Relaxed point defects in WTe4O5F20 (P-1)

Each is one defect in a periodic cell, named by the atoms that it adds and removes. Nearby atoms may have rearranged, and its site needn't be the most stable one. Unless it was free, the lattice is the bulk crystal's, which may come from another functional.

One interstitial H atom (F80HO20Te16W4, charge +1), loosely relaxed in r2SCAN+rVV10:
121
Lattice="0.6369 7.3394 -9.8696 8.2321 -9.7211 0.0835 -9.8898 -2.4146 -9.7688" pbc="T T T"
Te -3.607 -1.319 -17.907
O -6.857 1.092 -17.645
F -7.383 3.663 -17.356
F -2.007 -5.251 -17.268
F -2.038 -1.62 -17.03
F 0.217 -3.192 -16.754
F -4.466 -2.535 -16.823
F -4.166 -0.004 -16.75
F -5.152 2.703 -16.467
Te -6.923 2.336 -16.184
F -8.696 1.901 -15.952
F 2.571 -3.908 -15.911
Te 1.408 -2.538 -15.505
F -2.198 -3.529 -15.097
F 0.227 -1.192 -15.063
F -6.465 0.966 -15.047
F -6.998 3.521 -14.797
F -2.806 -0.868 -14.518
F -1.762 -5.951 -14.29
F -6.721 -1.958 -14.32
F -3.364 1.644 -14.321
F 0.617 -3.607 -14.237
F 2.581 -1.924 -14.227
Te -2.956 -4.623 -13.834
F -4.137 -3.282 -13.389
F -1.105 0.725 -13.401
Te -2.889 0.326 -13.122
F -4.657 -0.115 -12.876
F -5.627 2.548 -12.671
F -1.764 -3.974 -12.585
O -2.576 3.98 -12.613
O -3.729 -5.754 -12.535
F 2.937 -4.644 -12.514
F 0.519 -5.532 -12.253
F -7.603 0.29 -12.158
F 1.783 0.267 -12.175
F 0.314 -1.905 -12.139
F -2.392 -1.043 -11.998
O -2.963 1.52 -11.679
Te 2.108 -5.855 -11.406
O -1.606 -6.926 -11.177
F 2.79 -1.937 -11.204
O -0.477 2.8 -11.233
F -6.513 -1.854 -11.131
W -2.113 3.099 -10.994
W -3.241 -6.639 -10.933
Te 1.265 -0.954 -10.915
Te -8.049 -0.892 -10.816
F -5.638 -6.111 -10.557
F 3.779 -6.094 -10.535
F -0.146 0.133 -10.477
F -1.388 -9.678 -10.441
O 2.515 2.553 -10.387
O 1.339 -7.107 -10.297
F -7.667 -4.575 -10.265
F 1.811 -4.475 -10.226
F -1.851 -2.749 -10.051
O -2.086 4.789 -10.1
O -3.239 -4.967 -10.017
F 7.54 -2.715 -10.047
F 0.779 -2.105 -9.578
O 2.314 0.015 -9.555
F -8.543 -2.093 -9.516
O 1.075 -9.584 -9.449
F -2.76 -0.322 -9.285
F 6.551 -0.287 -9.318
O -3.506 -7.412 -9.159
H 2.975 -0.581 -9.174
O -2.351 2.308 -9.246
F 0.37 4.883 -9.068
F -0.783 -4.866 -9.007
F -4.778 1.269 -9.002
F 4.568 1.326 -9.009
Te -2.355 -3.927 -8.733
Te 7.024 -3.893 -8.738
W 2.319 1.975 -8.589
W 1.099 -7.901 -8.547
F 5.479 -2.927 -8.458
F -3.9 -2.973 -8.444
O 0.665 2.141 -8.373
O -0.536 -7.616 -8.293
Te -3.109 1.056 -8.119
O 1.942 -6.314 -7.867
F 1.393 -3.73 -7.551
F -1.486 -2.872 -7.504
F -2.811 -5.097 -7.385
F 6.564 -5.054 -7.385
F -1.518 0.792 -7.256
O 2.757 0.878 -7.12
F 0.749 -0.818 -7.009
F -3.926 -0.166 -7.016
O 1.582 -8.782 -6.93
F 4.6 -7.34 -6.876
F 3.635 -4.681 -6.678
Te 1.865 -5.113 -6.431
F 3.093 -1.548 -6.212
F 0.083 -5.501 -6.145
Te 1.945 -0.183 -5.756
F -3.635 -2.855 -5.299
F 5.741 -2.832 -5.316
F -1.659 -1.162 -5.314
F 0.802 1.199 -5.347
F 2.33 -6.427 -5.224
F 1.793 -3.912 -5.037
F 5.95 -8.215 -4.657
F 5.39 -5.699 -4.454
F -1.254 -3.587 -4.513
F 1.173 -1.232 -4.472
Te -2.432 -2.247 -4.049
F 7.657 -6.612 -3.558
F -3.59 -0.886 -3.605
Te 5.879 -7.02 -3.263
F 4.11 -7.456 -2.993
F 3.122 -4.849 -2.816
F 3.392 -2.282 -2.791
F -1.222 -1.608 -2.81
F 0.998 -3.284 -2.528
F 0.97 0.487 -2.295
F 6.366 -8.387 -2.138
O 5.802 -5.812 -1.824
Te 2.597 -3.509 -1.684

One interstitial H atom (F80HO20Te16W4, charge -1), loosely relaxed in r2SCAN+rVV10:
121
Lattice="0.6369 7.3394 -9.8696 8.2321 -9.7211 0.0835 -9.8898 -2.4146 -9.7688" pbc="T T T"
Te -3.67 -1.393 -17.971
O -6.796 0.968 -17.695
F -7.277 3.551 -17.419
F -1.783 -5.413 -17.238
F -2.101 -1.697 -17.093
F -4.509 -2.617 -16.881
F 0.181 -3.189 -16.805
F -4.187 -0.078 -16.796
F -5.062 2.568 -16.525
Te -6.841 2.19 -16.266
F 2.552 -3.884 -15.973
F -8.635 1.823 -15.999
Te 1.384 -2.51 -15.57
F -2.245 -3.585 -15.181
F 0.146 -1.217 -15.09
F -6.405 0.851 -15.075
F -6.912 3.383 -14.881
F -2.922 -0.924 -14.524
F -3.398 1.611 -14.389
F 0.601 -3.617 -14.323
F -6.782 -1.962 -14.252
F 2.538 -1.906 -14.265
F -1.689 -5.934 -14.245
Te -2.963 -4.656 -13.877
F -4.241 -3.372 -13.545
F -1.206 0.631 -13.389
Te -3.006 0.302 -13.149
F -4.795 -0.076 -12.96
O -3.714 -5.763 -12.55
F -1.867 -3.856 -12.636
F -5.696 3.055 -12.496
O -2.743 4.104 -12.544
F 2.848 -4.172 -12.38
F 0.34 -1.716 -12.229
F 0.401 -5.234 -12.083
F -7.608 0.288 -12.103
F 1.386 0.645 -12.107
F -2.611 -1.072 -11.992
O -3.097 1.524 -11.746
F 2.825 -1.422 -11.495
O -0.665 2.814 -11.335
O -1.622 -6.985 -11.196
Te 2.039 -5.388 -11.16
F -6.504 -1.861 -11.104
W -3.249 -6.68 -10.953
W -2.295 3.087 -10.983
Te 1.215 -0.759 -10.928
Te -8.055 -0.915 -10.777
F -5.622 -6.173 -10.599
F -1.436 -9.747 -10.442
F 3.969 -6.15 -10.372
F -0.408 -0.073 -10.368
O 2.436 2.658 -10.356
O 1.237 -7.158 -10.262
F -7.528 -4.496 -10.316
F -1.865 -2.744 -10.061
O -3.209 -5.003 -10.032
F 7.543 -2.745 -9.958
O -2.049 4.746 -9.98
F 0.982 -2.205 -9.81
F -8.58 -2.184 -9.551
O 2.094 0.173 -9.56
F 3.453 -3.379 -9.541
F 6.519 -0.353 -9.384
O 1.002 -9.678 -9.343
F -2.965 -0.424 -9.274
O -2.288 2.149 -9.28
O -3.552 -7.475 -9.213
F 0.544 4.822 -9.206
F -0.729 -4.835 -9.072
F 4.542 1.256 -9.071
H 4.232 -3.335 -9.013
F -4.821 1.305 -8.982
Te -2.329 -3.954 -8.759
Te 7.203 -4.031 -8.692
W 0.964 -7.858 -8.638
W 2.202 1.836 -8.624
O -0.683 -7.586 -8.376
F -3.892 -3.043 -8.435
O 0.584 2.153 -8.318
F 5.665 -3.084 -8.19
Te -3.166 1.007 -8.134
O 1.841 -6.255 -7.901
F 1.319 -3.693 -7.503
F -1.48 -2.897 -7.518
F -2.73 -5.153 -7.42
F 6.87 -5.24 -7.342
F -1.581 0.611 -7.299
O 2.711 0.892 -7.052
F 0.752 -0.886 -6.976
F -4.019 -0.124 -6.962
O 1.525 -8.716 -6.941
F 4.677 -7.327 -6.903
F 3.561 -4.683 -6.651
Te 1.78 -5.126 -6.435
F -0.01 -5.486 -6.135
F 3.122 -1.551 -6.125
Te 1.93 -0.202 -5.733
F 5.806 -2.988 -5.36
F -3.716 -2.81 -5.268
F -1.644 -1.255 -5.291
F 0.73 1.133 -5.313
F 2.253 -6.446 -5.235
F 1.721 -3.949 -5.014
F 6.103 -8.215 -4.735
F 5.54 -5.698 -4.534
F 1.164 -1.27 -4.453
F -1.408 -3.664 -4.419
Te -2.51 -2.241 -4
F 4.665 -10.497 -3.565
F 7.741 -6.644 -3.526
Te 5.946 -7.038 -3.332
F 4.163 -7.456 -3.19
F 3.423 -2.38 -2.854
F 3.031 -4.905 -2.786
F -1.265 -1.629 -2.777
F 0.985 -3.199 -2.504
F 0.998 0.48 -2.303
F 6.351 -8.422 -2.193
O 5.801 -5.843 -1.892
Te 2.581 -3.513 -1.675

One interstitial H atom (F80HO20Te16W4, atomic moments summing to 0.9 μB), loosely relaxed in r2SCAN+rVV10:
121
Lattice="0.6369 7.3394 -9.8696 8.2321 -9.7211 0.0835 -9.8898 -2.4146 -9.7688" pbc="T T T"
Te -3.613 -1.353 -17.929
O -6.789 1.014 -17.678
F -7.4 3.583 -17.38
F -1.991 -5.241 -17.313
F -2.027 -1.665 -17.078
F 0.241 -3.077 -16.789
F -4.446 -2.565 -16.825
F -4.105 -0.027 -16.756
F -5.159 2.687 -16.447
Te -6.926 2.22 -16.243
F -8.702 1.77 -16.004
Te 1.468 -2.46 -15.555
F -2.171 -3.566 -15.117
F 0.28 -1.161 -15.012
F -6.447 0.91 -15.038
F -7.084 3.421 -14.861
F -2.713 -0.89 -14.577
F -3.292 1.617 -14.391
F -1.748 -5.979 -14.296
F 0.738 -3.6 -14.316
F 2.691 -1.883 -14.309
F -6.731 -2.067 -14.241
Te -2.932 -4.644 -13.84
F -4.107 -3.292 -13.413
F -1.047 0.719 -13.441
Te -2.829 0.303 -13.182
F -4.6 -0.147 -12.969
F -5.585 2.611 -12.814
O -2.593 3.994 -12.665
F 2.972 -4.378 -12.594
F -1.738 -3.973 -12.608
O -3.704 -5.757 -12.53
F 0.482 -5.447 -12.202
F -2.359 -1.071 -12.056
F -7.522 0.183 -12.143
F 1.824 0.26 -12.139
F 0.521 -1.967 -12.021
O -2.935 1.496 -11.746
Te 2.204 -5.753 -11.512
O -0.475 2.802 -11.347
O -1.586 -6.947 -11.177
F -6.491 -1.949 -11.058
W -2.106 3.087 -11.055
F 2.903 -1.844 -11.025
W -3.216 -6.65 -10.923
Te -8.04 -0.988 -10.821
Te 1.349 -0.891 -10.78
F -1.363 -9.736 -10.515
F 3.964 -6.172 -10.546
F -5.56 -6.124 -10.488
F -0.234 0.036 -10.548
O 2.504 2.653 -10.351
O 1.428 -7.167 -10.304
F -7.489 -4.482 -10.115
F -1.856 -2.719 -10.07
F 7.565 -2.715 -10.098
O -2.017 4.769 -10.144
O -3.195 -4.965 -10.024
F 1.949 -4.569 -9.797
F -8.596 -2.144 -9.511
F 0.834 -2.065 -9.461
O 2.205 0.176 -9.506
O 1.059 -9.688 -9.414
F -2.855 -0.335 -9.266
F 6.572 -0.312 -9.346
O -2.25 2.249 -9.309
O -3.477 -7.445 -9.178
F 0.42 4.9 -9.104
F 4.599 1.31 -9.017
F -4.776 1.357 -9.002
F -0.777 -4.792 -8.94
H 1.888 -5.361 -8.774
Te 7.064 -3.899 -8.785
W 1.045 -7.95 -8.693
Te -2.378 -3.878 -8.747
W 2.242 1.86 -8.605
O -0.595 -7.642 -8.506
F -3.954 -2.957 -8.516
F 5.507 -2.955 -8.511
O 0.612 2.162 -8.357
Te -3.096 1.102 -8.145
O 1.808 -6.099 -7.948
F -1.577 -2.774 -7.514
F 6.597 -5.056 -7.427
F -2.839 -5.027 -7.382
F -1.529 0.776 -7.264
F 1.103 -3.674 -7.233
O 1.558 -8.614 -6.968
F 4.668 -7.213 -6.968
F 0.707 -0.768 -6.983
F -3.962 -0.026 -6.979
O 2.721 0.964 -6.994
F 3.423 -4.551 -6.531
Te 1.697 -5.129 -6.279
F 1.987 -11.133 -6.209
F 3.075 -1.551 -6.247
F -0.022 -5.749 -6.076
Te 1.939 -0.193 -5.736
F 2.328 -6.551 -5.308
F 5.757 -2.852 -5.318
F -3.694 -2.741 -5.319
F -1.668 -1.119 -5.324
F 0.776 1.13 -5.195
F 1.531 -4.139 -4.754
F 5.942 -8.15 -4.72
F -1.325 -3.58 -4.622
F 5.353 -5.653 -4.466
F 1.186 -1.339 -4.513
Te -2.445 -2.218 -4.074
F 7.646 -6.548 -3.621
F -3.533 -0.822 -3.567
Te 5.88 -6.984 -3.301
F 4.121 -7.44 -3.019
F -1.181 -1.654 -2.854
F 3.134 -4.727 -2.764
F 3.497 -2.202 -2.655
F 1.069 -3.048 -2.388
F 1.017 0.379 -2.31
F 6.408 -8.369 -2.215
O 5.817 -5.811 -1.84
Te 2.655 -3.419 -1.563

One Te vacancy (F80O20Te15W4), relaxed in r2SCAN+rVV10:
119
Lattice="0.6369 7.3394 -9.8696 7.5953 -17.0605 9.9531 -8.616 12.2642 -29.5081" pbc="T T T"
F -7.385 16.599 -35.711
F -5.608 12.744 -33.973
F -6.454 14.975 -31.881
F -5.322 12.858 -30.856
Te -6.868 13.795 -30.53
F -4.422 8.562 -30.284
F -6.362 10.226 -30.037
F -7.329 12.611 -29.205
O -2.346 7.22 -28.899
Te -3.109 5.945 -27.802
O -6.204 8.362 -27.556
F -6.653 10.958 -27.277
F -1.265 2.016 -27.119
F -1.519 5.636 -26.955
F -3.927 4.716 -26.71
F -3.605 7.246 -26.606
F -4.446 9.947 -26.391
Te -6.229 9.586 -26.134
F -1.593 3.777 -24.931
F -5.809 8.262 -24.923
F -6.262 10.801 -24.755
F -2.136 6.483 -24.378
F -1.169 1.358 -24.127
F -2.978 8.914 -24.144
Te -2.36 2.686 -23.671
F -3.527 4.04 -23.235
Te -2.245 7.681 -22.989
F -3.917 7.034 -22.587
F -5.046 9.798 -22.474
O -3.143 1.565 -22.375
F -1.167 3.336 -22.424
F -1.475 6.408 -21.907
O -2.367 8.875 -21.544
O -1.059 0.359 -20.999
W -2.686 0.668 -20.766
F -0.854 -2.353 -20.275
O -2.643 2.348 -19.862
F -1.205 4.558 -19.87
O 1.621 -2.216 -19.31
F -2.151 7.027 -19.196
O -1.809 9.665 -19.107
F -0.17 2.411 -18.878
F -4.205 8.577 -18.912
Te -1.728 3.363 -18.579
W 1.665 -0.545 -18.4
F -3.25 4.344 -18.262
O 0.042 -0.262 -18.115
Te -2.545 8.377 -18.012
F -0.84 4.376 -17.329
F -2.187 2.178 -17.246
F -0.97 8.125 -17.123
F -3.356 7.123 -16.944
O 2.181 -1.431 -16.803
F 0.192 -3.174 -16.605
F 0.707 1.885 -16.008
F 2.562 -3.856 -15.808
Te 1.419 -2.467 -15.424
F -2.959 4.374 -15.176
F -1.08 6.169 -15.213
F 0.256 -1.096 -15.018
F -0.565 3.801 -14.323
F 2.646 -1.806 -14.23
F 0.661 -3.461 -14.078
Te -1.818 5.089 -13.926
F -1.209 0.979 -13.568
F -3.053 6.402 -13.568
F -0.676 5.831 -12.683
F 2.871 -4.729 -12.6
O -2.571 3.987 -12.594
F 1.711 0.418 -12.476
F 0.456 -5.64 -12.324
F 0.778 -0.526 -12.036
Te 2.034 -5.875 -11.434
O -0.513 2.735 -11.198
W -2.132 3.094 -10.98
F 3.702 -6.047 -10.539
O 3.575 -1.671 -10.363
O 1.258 -7.077 -10.266
F 1.692 -4.438 -10.343
O -2.066 4.767 -10.073
F 1.986 0.297 -9.496
F 3.064 -2.208 -9.174
F 0.43 4.901 -9.167
W 2.117 1.912 -8.599
O 0.508 2.251 -8.295
O 1.895 -6.304 -7.872
F 1.365 -3.714 -7.591
F 0.673 -0.842 -6.986
O 2.61 0.971 -7.025
F 4.489 -7.391 -6.883
F 3.618 -4.663 -6.737
Te 1.849 -5.076 -6.456
F 3.041 -1.493 -6.145
Te 1.841 -0.162 -5.732
F 0.622 1.145 -5.282
F 2.328 -6.382 -5.245
F 1.802 -3.87 -5.07
F 5.835 -8.222 -4.654
F 1.085 -1.257 -4.468
F 5.269 -5.714 -4.449
Te 5.771 -7.029 -3.258
F 4.008 -7.471 -2.979
F 2.982 -4.853 -2.765
F 3.37 -2.325 -2.808
F 0.94 -3.173 -2.51
F 0.875 0.471 -2.244
F 6.27 -8.399 -2.144
O 5.708 -5.82 -1.824
Te 2.523 -3.468 -1.648
F 3.713 -10.056 -1.026
O 1.739 -4.656 -0.474
F 6.86 -10.044 -0.139
F 5.815 -7.677 0.511
F 3.833 -6.075 0.841
Te 6.445 -11.272 1.159
F 4.913 -10.352 1.573
F 6.072 -12.497 2.483
F 5.07 -10.193 4.576
F 6.907 -13.957 6.302
